Relaxed structures from a DFT study of these cases:
- the reaction Zn* + 2 CF3COOH(g) → Zn vacancy holding 2 H + Zn(CF3COO)2(g) at a top Zn atom (originally bonded to 3 O) on bare wurtzite ZnO(10-10)
- the reaction Zn(CF3COO)* + CF3COOH(g) → Zn(CF3COO)2* + H* (on O) at a top Zn atom (originally bonded to 3 O) on bare wurtzite ZnO(10-10)
- the reaction Zn(CF3COO)2* + 2 H* (on O) → Zn vacancy holding 2 H + Zn(CF3COO)2(g) at a top Zn atom (originally bonded to 3 O) on bare wurtzite ZnO(10-10)
- the etch reaction ZnO(s) + 2 CF3COOH(g) → Zn(CF3COO)2(g) + H2O(g) of bulk ZnO (P63mc)
- a top Zn atom (originally bonded to 3 O) carrying 1 CF3COO (the surface has 1 H on its O atoms) on bare wurtzite ZnO(10-10)
- a top Zn atom (originally bonded to 3 O) carrying 2 CF3COO (the surface has 2 H on its O atoms) on bare wurtzite ZnO(10-10)

They can include metastable forms and reference structures, such as a clean host or a free molecule. Learned potentials proposed many of the starting structures, and made any amorphous part.

A slab (4 C, 6 F, 2 H, 68 O and 64 Zn atoms), relaxed in r2SCAN+rVV10 with the first 64 atoms held:
144
Lattice="12.232 0 0 -5.4269 10.9622 0 0 0 30" pbc="T T F"
O 2.527 0.332 6
O 8.643 0.332 6
O 4.228 3.072 6
O 10.344 3.072 6
O -0.187 5.813 6
O 5.929 5.813 6
O 1.514 8.554 6
O 7.63 8.554 6
Zn 0.992 1.289 6.344
Zn 7.108 1.289 6.344
Zn 2.693 4.03 6.344
Zn 8.809 4.03 6.344
Zn -1.722 6.77 6.344
Zn 4.394 6.77 6.344
Zn -0.02 9.511 6.344
Zn 6.096 9.511 6.344
Zn 3.892 1.382 6.815
Zn 10.008 1.382 6.815
Zn -0.522 4.123 6.815
Zn 5.593 4.123 6.815
Zn 1.179 6.863 6.815
Zn 7.295 6.863 6.815
Zn -3.236 9.604 6.815
Zn 2.88 9.604 6.815
O 5.562 0.35 6.964
O 11.678 0.35 6.964
O 1.147 3.091 6.964
O 7.263 3.091 6.964
O 2.848 5.832 6.964
O 8.964 5.832 6.964
O -1.566 8.572 6.964
O 4.55 8.572 6.964
O 3.349 1.715 8.765
O 9.465 1.715 8.765
O -1.066 4.455 8.765
O 5.05 4.455 8.765
O 0.635 7.196 8.765
O 6.751 7.196 8.765
O -3.779 9.936 8.765
O 2.336 9.936 8.765
Zn 6.102 0.01 8.878
Zn 12.218 0.01 8.878
Zn 1.687 2.75 8.878
Zn 7.803 2.75 8.878
Zn 3.389 5.491 8.878
Zn 9.505 5.491 8.878
Zn -1.026 8.231 8.878
Zn 5.09 8.231 8.878
Zn 3.021 0.02 9.675
Zn 9.136 0.02 9.675
Zn 4.722 2.76 9.675
Zn 10.838 2.76 9.675
Zn 0.307 5.501 9.675
Zn 6.423 5.501 9.675
Zn 2.008 8.242 9.675
Zn 8.124 8.242 9.675
O 0.285 1.722 9.758
O 6.401 1.722 9.758
O 1.986 4.463 9.758
O 8.102 4.463 9.758
O -2.428 7.203 9.758
O 3.688 7.203 9.758
O -0.727 9.944 9.758
O 5.389 9.944 9.758
O 2.494 0.327 11.567
O 8.597 0.355 11.56
Zn 0.84 1.388 11.626
Zn 6.909 1.409 11.646
O 4.214 3.077 11.585
O 10.313 3.112 11.556
Zn 8.623 4.15 11.634
O -0.205 5.814 11.561
O 5.92 5.849 11.575
Zn -1.877 6.856 11.607
Zn 4.229 6.853 11.633
O 1.475 8.555 11.558
O 7.606 8.563 11.555
Zn -0.195 9.619 11.625
Zn 5.939 9.585 11.612
Zn 2.536 4.113 11.651
Zn 9.994 1.402 12.415
Zn -0.499 4.104 12.447
Zn 1.202 6.838 12.437
Zn 2.863 9.601 12.42
O 5.553 0.338 12.538
O 11.647 0.342 12.508
Zn 3.869 1.361 12.501
O 7.26 3.101 12.533
Zn 5.596 4.154 12.501
O 8.97 5.855 12.529
Zn 7.293 6.893 12.542
O -1.561 8.543 12.515
O 4.537 8.581 12.542
Zn -3.235 9.576 12.499
O 1.156 3.066 12.577
O 2.864 5.815 12.572
Zn 0.093 0.015 14.327
O 9.463 1.776 14.328
O 0.595 7.178 14.342
O 2.291 9.916 14.334
O 3.382 1.649 14.413
O -1.084 4.496 14.356
O 5.105 4.463 14.412
Zn 9.429 5.479 14.402
O 6.79 7.249 14.411
Zn 5.065 8.114 14.403
Zn -1.011 8.321 14.384
O -3.748 9.863 14.361
Zn 6.017 0.019 14.486
Zn 1.726 2.686 14.545
Zn 7.761 2.843 14.483
Zn 3.423 5.459 14.542
Zn 9.104 0.051 14.932
Zn 0.515 5.365 14.94
Zn -1.222 2.695 14.974
Zn 4.905 2.651 15.006
Zn 2.128 8.122 14.972
O 5.294 9.981 15.217
O 0.27 1.657 15.272
O 6.475 1.686 15.282
O 2.028 4.407 15.313
O 8.129 4.494 15.305
O -2.413 7.238 15.304
O 3.682 7.2 15.31
O -0.702 9.9 15.338
Zn -2.321 10.868 15.349
Zn 6.517 5.499 15.35
Zn 8.039 8.306 15.528
H 5.66 9.934 16.124
H -2.225 7.056 16.234
O 7.305 9.821 16.887
O 2.225 0.296 17.08
O 6.102 5.961 17.23
O 7.956 7.24 17.289
C -4.364 10.866 17.298
F 11.137 0.785 17.813
C 6.995 6.624 17.801
C 0.195 0.779 18.235
F 0.609 2.038 18.295
C 6.925 6.711 19.345
F 0.206 0.266 19.471
F 6.843 7.996 19.723
F 5.881 6.06 19.848
F 8.042 6.193 19.878

A slab (4 C, 6 F, 2 H, 68 O and 64 Zn atoms), relaxed in r2SCAN+rVV10 with the first 64 atoms held:
144
Lattice="12.232 0 0 -5.4269 10.9622 0 0 0 30" pbc="T T F"
O 2.527 0.332 6
O 8.643 0.332 6
O 4.228 3.072 6
O 10.344 3.072 6
O -0.187 5.813 6
O 5.929 5.813 6
O 1.514 8.554 6
O 7.63 8.554 6
Zn 0.992 1.289 6.344
Zn 7.108 1.289 6.344
Zn 2.693 4.03 6.344
Zn 8.809 4.03 6.344
Zn -1.722 6.77 6.344
Zn 4.394 6.77 6.344
Zn -0.02 9.511 6.344
Zn 6.096 9.511 6.344
Zn 3.892 1.382 6.815
Zn 10.008 1.382 6.815
Zn -0.522 4.123 6.815
Zn 5.593 4.123 6.815
Zn 1.179 6.863 6.815
Zn 7.295 6.863 6.815
Zn -3.236 9.604 6.815
Zn 2.88 9.604 6.815
O 5.562 0.35 6.964
O 11.678 0.35 6.964
O 1.147 3.091 6.964
O 7.263 3.091 6.964
O 2.848 5.832 6.964
O 8.964 5.832 6.964
O -1.566 8.572 6.964
O 4.55 8.572 6.964
O 3.349 1.715 8.765
O 9.465 1.715 8.765
O -1.066 4.455 8.765
O 5.05 4.455 8.765
O 0.635 7.196 8.765
O 6.751 7.196 8.765
O -3.779 9.936 8.765
O 2.336 9.936 8.765
Zn 6.102 0.01 8.878
Zn 12.218 0.01 8.878
Zn 1.687 2.75 8.878
Zn 7.803 2.75 8.878
Zn 3.389 5.491 8.878
Zn 9.505 5.491 8.878
Zn -1.026 8.231 8.878
Zn 5.09 8.231 8.878
Zn 3.021 0.02 9.675
Zn 9.136 0.02 9.675
Zn 4.722 2.76 9.675
Zn 10.838 2.76 9.675
Zn 0.307 5.501 9.675
Zn 6.423 5.501 9.675
Zn 2.008 8.242 9.675
Zn 8.124 8.242 9.675
O 0.285 1.722 9.758
O 6.401 1.722 9.758
O 1.986 4.463 9.758
O 8.102 4.463 9.758
O -2.428 7.203 9.758
O 3.688 7.203 9.758
O -0.727 9.944 9.758
O 5.389 9.944 9.758
O 7.608 8.583 11.54
O 2.501 0.33 11.57
O 8.595 0.362 11.56
Zn 0.842 1.384 11.629
Zn 6.905 1.41 11.644
O 4.217 3.08 11.595
O 10.318 3.107 11.559
Zn 8.626 4.14 11.632
O -0.198 5.81 11.564
O 5.906 5.839 11.566
Zn -1.866 6.86 11.606
Zn 4.223 6.856 11.631
O 1.466 8.551 11.559
Zn -0.207 9.615 11.631
Zn 5.938 9.594 11.614
Zn 2.534 4.113 11.653
Zn 9.997 1.398 12.42
Zn -0.492 4.099 12.45
Zn 2.844 9.611 12.418
O 5.554 0.336 12.539
O 11.651 0.343 12.523
Zn 3.871 1.363 12.514
O 7.256 3.101 12.534
Zn 5.595 4.155 12.515
O 8.975 5.85 12.509
Zn 1.197 6.839 12.451
Zn 7.306 6.891 12.475
O -1.563 8.538 12.534
O 4.519 8.594 12.522
Zn -3.233 9.579 12.505
O 1.162 3.06 12.585
O 2.864 5.815 12.58
Zn 0.096 0.033 14.349
O 9.475 1.759 14.338
O 6.758 7.274 14.305
O 2.304 9.908 14.345
O 3.39 1.658 14.432
O -1.073 4.493 14.355
Zn 9.457 5.491 14.383
O 0.591 7.173 14.358
Zn 5.04 8.128 14.373
Zn -1.036 8.295 14.424
O -3.759 9.873 14.357
Zn 6.024 0.013 14.485
Zn 7.77 2.817 14.477
O 5.12 4.486 14.451
Zn 3.418 5.464 14.542
Zn 1.725 2.685 14.558
Zn 9.121 0.035 14.948
Zn -1.224 2.7 14.995
Zn 4.916 2.66 15.028
Zn 0.512 5.364 14.973
Zn 2.123 8.116 14.99
O 5.319 9.97 15.246
O 0.27 1.666 15.306
O 6.478 1.679 15.282
O 2.034 4.408 15.324
O 8.145 4.481 15.258
Zn 6.565 5.546 15.26
O -2.462 7.241 15.313
O 3.69 7.203 15.324
O -0.695 9.897 15.329
Zn -2.318 10.855 15.334
Zn 8.014 8.262 15.485
H 5.639 9.863 16.16
H -2.347 6.991 16.266
O 7.322 6.687 16.849
O 7.401 9.571 16.954
O 2.227 0.169 17.093
C -4.31 10.643 17.362
C 8.162 6.015 17.548
F 6.416 4.361 17.682
O -2.882 6.256 17.722
F 11.182 0.512 17.894
F 8.402 3.763 18.32
C 7.557 4.789 18.279
C 0.225 0.464 18.358
F 0.636 1.707 18.551
F 7.242 5.128 19.535
F -5.232 10.793 19.537

A slab (4 C, 6 F, 2 H, 68 O and 64 Zn atoms), relaxed in r2SCAN+rVV10 with the first 64 atoms held:
144
Lattice="12.232 0 0 -5.4269 10.9622 0 0 0 30" pbc="T T F"
O 2.527 0.332 6
O 8.643 0.332 6
O 4.228 3.072 6
O 10.344 3.072 6
O -0.187 5.813 6
O 5.929 5.813 6
O 1.514 8.554 6
O 7.63 8.554 6
Zn 0.992 1.289 6.344
Zn 7.108 1.289 6.344
Zn 2.693 4.03 6.344
Zn 8.809 4.03 6.344
Zn -1.722 6.77 6.344
Zn 4.394 6.77 6.344
Zn -0.02 9.511 6.344
Zn 6.096 9.511 6.344
Zn 3.892 1.382 6.815
Zn 10.008 1.382 6.815
Zn -0.522 4.123 6.815
Zn 5.593 4.123 6.815
Zn 1.179 6.863 6.815
Zn 7.295 6.863 6.815
Zn -3.236 9.604 6.815
Zn 2.88 9.604 6.815
O 5.562 0.35 6.964
O 11.678 0.35 6.964
O 1.147 3.091 6.964
O 7.263 3.091 6.964
O 2.848 5.832 6.964
O 8.964 5.832 6.964
O -1.566 8.572 6.964
O 4.55 8.572 6.964
O 3.349 1.715 8.765
O 9.465 1.715 8.765
O -1.066 4.455 8.765
O 5.05 4.455 8.765
O 0.635 7.196 8.765
O 6.751 7.196 8.765
O -3.779 9.936 8.765
O 2.336 9.936 8.765
Zn 6.102 0.01 8.878
Zn 12.218 0.01 8.878
Zn 1.687 2.75 8.878
Zn 7.803 2.75 8.878
Zn 3.389 5.491 8.878
Zn 9.505 5.491 8.878
Zn -1.026 8.231 8.878
Zn 5.09 8.231 8.878
Zn 3.021 0.02 9.675
Zn 9.136 0.02 9.675
Zn 4.722 2.76 9.675
Zn 10.838 2.76 9.675
Zn 0.307 5.501 9.675
Zn 6.423 5.501 9.675
Zn 2.008 8.242 9.675
Zn 8.124 8.242 9.675
O 0.285 1.722 9.758
O 6.401 1.722 9.758
O 1.986 4.463 9.758
O 8.102 4.463 9.758
O -2.428 7.203 9.758
O 3.688 7.203 9.758
O -0.727 9.944 9.758
O 5.389 9.944 9.758
O 2.496 0.315 11.568
O 8.601 0.363 11.563
Zn 0.849 1.379 11.627
Zn 6.912 1.403 11.628
O 4.197 3.068 11.577
O 10.316 3.101 11.559
Zn 8.644 4.15 11.616
O -0.218 5.815 11.559
O 5.915 5.859 11.573
Zn -1.894 6.869 11.627
Zn 4.219 6.864 11.634
O 1.485 8.565 11.557
O 7.619 8.56 11.559
Zn -0.198 9.618 11.642
Zn 5.958 9.583 11.607
Zn 2.518 4.113 11.65
Zn 10.015 1.387 12.407
Zn 2.867 9.606 12.426
O 11.655 0.336 12.517
O 5.569 0.352 12.543
Zn 3.867 1.348 12.504
O 7.252 3.121 12.514
Zn -0.502 4.113 12.45
Zn 5.565 4.16 12.461
O 8.952 5.824 12.544
Zn 1.17 6.857 12.45
Zn 7.299 6.897 12.544
O -1.534 8.537 12.533
O 4.547 8.591 12.539
Zn -3.205 9.556 12.525
O 1.144 3.062 12.578
O 2.845 5.822 12.554
O 9.465 1.775 14.338
O 0.597 7.195 14.348
Zn -5.296 10.956 14.328
O 3.374 1.65 14.409
Zn 7.743 2.744 14.365
O 5.073 4.44 14.373
O -1.12 4.486 14.356
Zn -2.715 5.665 14.422
O 6.793 7.235 14.418
Zn 5.083 8.14 14.393
O -3.737 9.854 14.366
O 2.331 9.928 14.35
Zn 6.047 0.021 14.488
Zn 1.725 2.69 14.547
Zn 3.371 5.457 14.509
Zn -1.106 8.263 14.508
Zn -1.183 2.683 14.935
Zn 9.165 0.032 14.956
Zn 4.884 2.636 15.016
Zn 0.456 5.401 14.975
Zn 2.133 8.121 14.974
O 5.338 9.969 15.246
O 0.28 1.641 15.273
O 6.478 1.711 15.309
O 1.98 4.422 15.298
O 8.105 4.483 15.28
Zn 6.343 5.579 15.298
O 3.704 7.19 15.284
O -0.671 9.915 15.309
Zn -2.304 10.844 15.344
O -2.445 7.241 15.364
Zn -4.065 8.231 15.595
H 5.737 9.909 16.14
H 8.284 4.347 16.218
O -4.851 9.809 16.893
O 2.265 0.329 17.073
O 6.117 5.515 17.227
C -4.314 10.87 17.294
O 7.581 7.22 17.378
F 11.165 0.748 17.804
C 6.828 6.361 17.846
C 0.225 0.772 18.224
F 0.609 2.041 18.275
C 6.777 6.225 19.387
F 0.246 0.269 19.464
F 7.599 5.219 19.752
F 5.549 5.932 19.817
F 7.184 7.335 19.997

A slab (4 C, 6 F, 2 H, 68 O and 64 Zn atoms), relaxed in r2SCAN+rVV10 with the first 64 atoms held:
144
Lattice="12.232 0 0 -5.4269 10.9622 0 0 0 30" pbc="T T F"
O 2.527 0.332 6
O 8.643 0.332 6
O 4.228 3.072 6
O 10.344 3.072 6
O -0.187 5.813 6
O 5.929 5.813 6
O 1.514 8.554 6
O 7.63 8.554 6
Zn 0.992 1.289 6.344
Zn 7.108 1.289 6.344
Zn 2.693 4.03 6.344
Zn 8.809 4.03 6.344
Zn -1.722 6.77 6.344
Zn 4.394 6.77 6.344
Zn -0.02 9.511 6.344
Zn 6.096 9.511 6.344
Zn 3.892 1.382 6.815
Zn 10.008 1.382 6.815
Zn -0.522 4.123 6.815
Zn 5.593 4.123 6.815
Zn 1.179 6.863 6.815
Zn 7.295 6.863 6.815
Zn -3.236 9.604 6.815
Zn 2.88 9.604 6.815
O 5.562 0.35 6.964
O 11.678 0.35 6.964
O 1.147 3.091 6.964
O 7.263 3.091 6.964
O 2.848 5.832 6.964
O 8.964 5.832 6.964
O -1.566 8.572 6.964
O 4.55 8.572 6.964
O 3.349 1.715 8.765
O 9.465 1.715 8.765
O -1.066 4.455 8.765
O 5.05 4.455 8.765
O 0.635 7.196 8.765
O 6.751 7.196 8.765
O -3.779 9.936 8.765
O 2.336 9.936 8.765
Zn 6.102 0.01 8.878
Zn 12.218 0.01 8.878
Zn 1.687 2.75 8.878
Zn 7.803 2.75 8.878
Zn 3.389 5.491 8.878
Zn 9.505 5.491 8.878
Zn -1.026 8.231 8.878
Zn 5.09 8.231 8.878
Zn 3.021 0.02 9.675
Zn 9.136 0.02 9.675
Zn 4.722 2.76 9.675
Zn 10.838 2.76 9.675
Zn 0.307 5.501 9.675
Zn 6.423 5.501 9.675
Zn 2.008 8.242 9.675
Zn 8.124 8.242 9.675
O 0.285 1.722 9.758
O 6.401 1.722 9.758
O 1.986 4.463 9.758
O 8.102 4.463 9.758
O -2.428 7.203 9.758
O 3.688 7.203 9.758
O -0.727 9.944 9.758
O 5.389 9.944 9.758
O 7.608 8.583 11.539
O 2.5 0.332 11.568
O 8.593 0.361 11.559
Zn 0.841 1.385 11.628
Zn 6.904 1.41 11.644
O 4.219 3.084 11.597
O 10.317 3.107 11.559
Zn 8.626 4.14 11.632
O -0.198 5.81 11.563
O 5.905 5.839 11.565
Zn -1.867 6.86 11.607
Zn 4.223 6.857 11.631
O 1.465 8.55 11.559
Zn -0.209 9.612 11.633
Zn 5.937 9.593 11.614
Zn 2.535 4.114 11.653
Zn 9.995 1.398 12.418
Zn -0.493 4.1 12.449
Zn 2.843 9.611 12.417
O 5.553 0.335 12.537
O 11.65 0.343 12.52
Zn 3.872 1.364 12.51
O 7.256 3.101 12.534
Zn 5.597 4.159 12.52
O 8.976 5.849 12.514
Zn 1.197 6.839 12.453
Zn 7.307 6.889 12.47
O -1.564 8.536 12.538
O 4.518 8.595 12.523
Zn -3.232 9.58 12.502
O 1.162 3.061 12.584
O 2.865 5.816 12.582
Zn 0.094 0.036 14.346
O 9.475 1.755 14.337
O 6.755 7.271 14.299
O 2.303 9.909 14.344
O 3.389 1.659 14.426
O -1.071 4.493 14.355
Zn 9.457 5.491 14.391
O 0.587 7.172 14.359
Zn 5.037 8.123 14.373
Zn -1.045 8.289 14.431
O -3.76 9.879 14.353
Zn 6.022 0.012 14.484
Zn 7.77 2.814 14.478
O 5.132 4.495 14.462
Zn 3.424 5.466 14.546
Zn 1.724 2.687 14.556
Zn 9.125 0.03 14.946
Zn -1.226 2.7 14.99
Zn 4.913 2.664 15.017
Zn 0.516 5.362 14.971
Zn 2.116 8.118 14.991
O 5.323 9.967 15.245
O 0.269 1.668 15.303
O 6.472 1.68 15.279
O 2.039 4.408 15.323
O 8.151 4.473 15.265
Zn 6.596 5.551 15.266
O -2.475 7.24 15.319
O 3.684 7.207 15.326
O -0.696 9.895 15.327
Zn -2.316 10.858 15.33
Zn 8.006 8.271 15.471
H 5.641 9.861 16.159
H -2.388 7.015 16.285
O 7.268 6.721 16.861
O 7.409 9.579 16.956
O 2.231 0.181 17.086
C -4.306 10.656 17.355
C 8.096 6.242 17.715
O -2.937 6.485 17.801
F 11.18 0.515 17.88
C 0.224 0.489 18.34
F 7.648 3.979 18.254
F 0.625 1.74 18.504
C 7.487 5.231 18.723
F 6.174 5.432 18.895
F -5.221 10.843 19.531
F 8.084 5.31 19.91

A molecule (4 C, 6 F, 4 O and 1 Zn atoms), relaxed in r2SCAN+rVV10:
15
pbc="F F F"
Zn 0.017 0.016 0.011
O -0.165 0.601 1.931
C -1.224 -0.082 1.951
C -2.022 -0.141 3.266
F -1.294 -0.771 4.196
F -3.17 -0.792 3.114
F -2.284 1.096 3.697
O -1.626 -0.714 0.941
O 0.328 0.969 -1.748
C 1.228 0.114 -1.948
C 2.011 0.131 -3.273
F 1.471 -0.775 -4.101
F 1.953 1.325 -3.856
F 3.289 -0.187 -3.073
O 1.488 -0.789 -1.108
